Relaxed crystal structures

TiCr3Ge2C2 (P3m1), relaxed in r2SCAN:
{"group": "P3m1", "cell": {"a": 3.037, "c": 12.308}, "sites": [["Ti", "1a", 0, 0, 0], ["Cr", "1a", 0, 0, 0.3326], ["Cr", "1b", "1/3", "2/3", 0.4979], ["Cr", "1b", "1/3", "2/3", 0.822], ["Ge", "1a", 0, 0, 0.6603], ["Ge", "1b", "1/3", "2/3", 0.1687], ["C", "1c", "2/3", "1/3", 0.4158], ["C", "1c", "2/3", "1/3", 0.9021]]}

TiCr3Ge2C2 (P3m1), relaxed in PBEsol:
{"group": "P3m1", "cell": {"a": 2.951, "c": 12.023}, "sites": [["Ti", "1a", 0, 0, 0], ["Cr", "1a", 0, 0, 0.3308], ["Cr", "1b", "1/3", "2/3", 0.4969], ["Cr", "1b", "1/3", "2/3", 0.8198], ["Ge", "1a", 0, 0, 0.6583], ["Ge", "1b", "1/3", "2/3", 0.175], ["C", "1c", "2/3", "1/3", 0.4148], ["C", "1c", "2/3", "1/3", 0.9007]]}

NaNiC2 (Amm2), relaxed in r2SCAN:
{"group": "Amm2", "cell": {"a": 4.001, "b": 4.473, "c": 5.651}, "sites": [["Na", "2a", 0, 0, 0], ["Ni", "2b", 0.5, 0, 0.3745], ["C", "4e", 0.5, 0.1462, 0.7069]]}
